Relaxed structures from a DFT study of an adlayer of MoCp on Si-terminated Mo3Si(110)

They can include metastable forms and reference structures, such as a clean host or a free molecule. Learned potentials proposed many of the starting structures, and made any amorphous part.

A slab (Mo48Si24), relaxed in rev-vdW-DF2 with the first 32 atoms held:
72
Lattice="11.9807 0 0 -3.9936 11.2955 0 0 0 27.5" pbc="T T F"
Si 5.99 0 6
Si 9.984 1.412 6
Si 1.997 2.824 6
Si 5.99 4.236 6
Si -1.997 5.648 6
Si 1.997 7.06 6
Si 5.99 8.472 6
Si -1.997 9.884 6
Mo 0.499 0.706 6.865
Mo 3.494 0.706 6.865
Mo -0.499 3.53 6.865
Mo 8.486 3.53 6.865
Mo 4.493 6.354 6.865
Mo 7.488 6.354 6.865
Mo 0.499 9.178 6.865
Mo 3.494 9.178 6.865
Mo 7.987 0.706 7.729
Mo 5.99 2.118 7.729
Mo 3.994 3.53 7.729
Mo 1.997 4.942 7.729
Mo 0 6.354 7.729
Mo -1.997 7.766 7.729
Mo 7.987 9.178 7.729
Mo 5.99 10.589 7.729
Mo 1.498 2.118 8.594
Mo 10.483 2.118 8.594
Mo 6.489 4.942 8.594
Mo 9.485 4.942 8.594
Mo 2.496 7.766 8.594
Mo 5.491 7.766 8.594
Mo -1.498 10.589 8.594
Mo 1.498 10.589 8.594
Si 0.009 0.014 9.437
Si 3.984 1.398 9.437
Si 7.997 2.838 9.437
Si -0.01 4.222 9.437
Si 4.003 5.661 9.438
Si 7.977 7.046 9.438
Si 0.009 8.485 9.437
Si 3.984 9.87 9.437
Mo 9.425 0.621 10.317
Mo 6.549 0.791 10.317
Mo 5.431 3.445 10.317
Mo 2.556 3.615 10.317
Mo 1.437 6.269 10.317
Mo -1.438 6.439 10.317
Mo -2.556 9.092 10.317
Mo 6.55 9.262 10.317
Mo 1.996 0.706 11.162
Mo 0 2.118 11.162
Mo 9.984 3.53 11.162
Mo 7.987 4.942 11.163
Mo 5.99 6.354 11.163
Mo 3.993 7.766 11.163
Mo 1.997 9.178 11.162
Mo -0.001 10.589 11.162
Mo 4.447 2.053 12.104
Mo 7.534 2.183 12.104
Mo 0.453 4.877 12.104
Mo 3.54 5.006 12.104
Mo 8.44 7.701 12.104
Mo -0.454 7.831 12.105
Mo 4.447 10.525 12.105
Mo 7.534 10.655 12.104
Si 6.035 0.065 12.687
Si 9.938 1.348 12.687
Si 2.042 2.888 12.687
Si 5.945 4.172 12.687
Si -1.952 5.712 12.687
Si 1.951 6.995 12.687
Si 6.034 8.536 12.688
Si -2.042 9.819 12.687
